Relaxed crystal structures

MgV3O8 (P21/c), relaxed in r2SCAN+U:
{"group": "P2_1/c", "cell": {"a": 7.733, "b": 8.546, "c": 10.354, "beta": 119.47}, "sites": [["Mg", "4e", 0.2021, 0.1853, 0.3842], ["V", "4e", 0.2107, 0.5015, 0.1843], ["V", "4e", 0.2382, 0.6792, 0.8997], ["V", "4e", 0.2754, 0.5074, 0.6221], ["O", "4e", 0.1075, 0.1557, 0.7152], ["O", "4e", 0.1306, 0.6682, 0.2311], ["O", "4e", 0.1886, 0.5041, 0.007], ["O", "4e", 0.1887, 0.6666, 0.5154], ["O", "4e", 0.2034, 0.1526, 0.0235], ["O", "4e", 0.2151, 0.5032, 0.7642], ["O", "4e", 0.461, 0.0148, 0.8039], ["O", "4e", 0.4787, 0.6937, 0.9888]]}

CaV3O6 (P42/nmc), relaxed in r2SCAN+U:
{"group": "P4_2/nmc", "origin": 2, "cell": {"a": 7.45, "c": 7.492}, "sites": [["Ca", "4d", 0.25, 0.25, 0.2216], ["V", "2a", 0.75, 0.25, 0.75], ["V", "2b", 0.75, 0.25, 0.25], ["V", "8e", 0, 0, 0], ["O", "8f", 0.0635, 0.9365, 0.25], ["O", "8g", 0.25, 0.0578, 0.9648], ["O", "8g", 0.25, 0.559, 0.5875]]}

CaV3O6 (P21/c), relaxed in r2SCAN+U:
{"group": "P2_1/a", "cell": {"a": 10.838, "b": 10.74, "c": 8.703, "beta": 121.69}, "sites": [["Ca", "4e", 0.759, 0.6541, 0.5673], ["Ca", "4e", 0.7556, 0.6579, 0.9401], ["V", "4e", 0.4074, 0.0981, 0.3575], ["V", "4e", 0.418, 0.1082, 0.6955], ["V", "4e", 0.4189, 0.1017, 0.0288], ["V", "4e", 0.431, 0.6183, 0.3696], ["V", "4e", 0.4358, 0.6117, 0.7017], ["V", "4e", 0.4506, 0.6146, 0.0557], ["O", "4e", 0.2058, 0.1627, 0.2232], ["O", "4e", 0.2099, 0.1491, 0.5543], ["O", "4e", 0.2025, 0.147, 0.9005], ["O", "4e", 0.1202, 0.4766, 0.1614], ["O", "4e", 0.1128, 0.4834, 0.4973], ["O", "4e", 0.1104, 0.4795, 0.8239], ["O", "4e", 0.5354, 0.7785, 0.4392], ["O", "4e", 0.524, 0.7894, 0.7512], ["O", "4e", 0.5145, 0.785, 0.0862], ["O", "4e", 0.4201, 0.4307, 0.3604], ["O", "4e", 0.4194, 0.4252, 0.6997], ["O", "4e", 0.4305, 0.4272, 0.0399]]}

MgV2O5 (Cmcm), relaxed in r2SCAN+U:
{"group": "Cmcm", "cell": {"a": 3.673, "b": 9.99, "c": 11.019}, "sites": [["Mg", "4c", 0, 0.1114, 0.25], ["V", "8f", 0, 0.1998, 0.5971], ["O", "4c", 0, 0.6982, 0.25], ["O", "8f", 0, 0.0408, 0.6273], ["O", "8f", 0, 0.2363, 0.078]]}

MgV2O5 (Cmcm), relaxed in r2SCAN:
{"group": "Cmcm", "cell": {"a": 3.669, "b": 9.981, "c": 11.012}, "sites": [["Mg", "4c", 0, 0.1109, 0.25], ["V", "8f", 0, 0.2005, 0.5971], ["O", "4c", 0, 0.6976, 0.25], ["O", "8f", 0, 0.0415, 0.6272], ["O", "8f", 0, 0.236, 0.078]]}

Rb2VO3 (Cmcm), relaxed in r2SCAN+U:
{"group": "Cmcm", "cell": {"a": 10.349, "b": 7.274, "c": 5.429}, "sites": [["Rb", "8g", 0.1639, 0.1536, 0.25], ["V", "4c", 0, 0.5868, 0.25], ["O", "4c", 0, 0.8222, 0.25], ["O", "8e", 0.3815, 0, 0]]}

Rb2VO3 (Cmce), relaxed in r2SCAN+U:
{"group": "Cmce", "cell": {"a": 5.894, "b": 12.052, "c": 13.15}, "sites": [["Rb", "8f", 0, 0.4371, 0.3635], ["Rb", "8f", 0, 0.1307, 0.4171], ["V", "8f", 0, 0.7595, 0.3346], ["O", "8e", 0.25, 0.7328, 0.25], ["O", "8f", 0, 0.8992, 0.3634], ["O", "8f", 0, 0.6651, 0.4334]]}
